Relaxed crystal structures

ScMo3B8 (P6/mmm), relaxed in r2SCAN:
{"group": "P6/mmm", "cell": {"a": 6.099, "c": 3.314}, "sites": [["Sc", "1a", 0, 0, 0], ["Mo", "3f", 0.5, 0, 0], ["B", "2d", "1/3", "2/3", 0.5], ["B", "6m", 0.1674, 0.3348, 0.5]]}

SiB6 (R-3m), relaxed in PBEsol:
{"group": "R-3m", "cell": {"a": 6.108, "c": 11.925}, "sites": [["Si", "6c", 0, 0, 0.3974], ["B", "18h", 0.1042, -0.1042, 0.8813], ["B", "18h", 0.1504, -0.1504, 0.0278]]}

Nb2MoB6 (R-3m), relaxed in r2SCAN:
{"group": "R-3m", "cell": {"a": 5.322, "c": 9.988}, "sites": [["Nb", "6c", 0, 0, 0.1614], ["Mo", "3b", 0, 0, 0.5], ["B", "18f", 0.3353, 0, 0]]}

Nb5MoB12 (R-3m), relaxed in r2SCAN:
{"group": "R-3m", "cell": {"a": 5.349, "c": 19.944}, "sites": [["Mo", "3a", 0, 0, 0], ["Nb", "6c", 0, 0, 0.169], ["Nb", "6c", 0, 0, 0.3326], ["Nb", "3b", 0, 0, 0.5], ["B", "36i", 0.3317, -0.0007, 0.083]]}

Nb2VB6 (R-3m), relaxed in r2SCAN:
{"group": "R-3m", "cell": {"a": 5.299, "c": 9.862}, "sites": [["Nb", "6c", 0, 0, 0.1625], ["V", "3b", 0, 0, 0.5], ["B", "18f", 0.3366, 0, 0]]}

Nb5MoB12 (Pmmm), relaxed in r2SCAN:
{"group": "Pmmm", "cell": {"a": 9.256, "b": 5.341, "c": 3.334}, "sites": [["Mo", "1a", 0, 0, 0], ["Nb", "2i", 0.3317, 0, 0], ["Nb", "1f", 0.5, 0.5, 0], ["Nb", "2k", 0.1653, 0.5, 0], ["B", "2n", 0, 0.331, 0.5], ["B", "4z", 0.3324, 0.3331, 0.5], ["B", "2p", 0.5, 0.1661, 0.5], ["B", "4z", 0.1648, 0.1656, 0.5]]}

Nb5MoB12 (P6/mmm), relaxed in r2SCAN:
{"group": "P6/mmm", "cell": {"a": 3.094, "c": 19.851}, "sites": [["Mo", "1a", 0, 0, 0], ["Nb", "2e", 0, 0, 0.1644], ["Nb", "2e", 0, 0, 0.3323], ["Nb", "1b", 0, 0, 0.5], ["B", "4h", "1/3", "2/3", 0.0815], ["B", "4h", "1/3", "2/3", 0.2484], ["B", "4h", "1/3", "2/3", 0.4161]]}

MoB (Cmcm), relaxed in PBEsol:
{"group": "Cmcm", "cell": {"a": 3.132, "b": 8.458, "c": 3.069}, "sites": [["Mo", "4c", 0, 0.1447, 0.25], ["B", "4c", 0, 0.4399, 0.25]]}

YRh4B4 (P42/n), relaxed in r2SCAN:
{"group": "P4_2/n", "origin": 2, "cell": {"a": 7.457, "c": 4.003}, "sites": [["Y", "2a", 0.25, 0.25, 0.25], ["Rh", "8g", 0.0938, 0.6386, 0.1387], ["B", "8g", 0.0381, 0.9116, 0.1408]]}
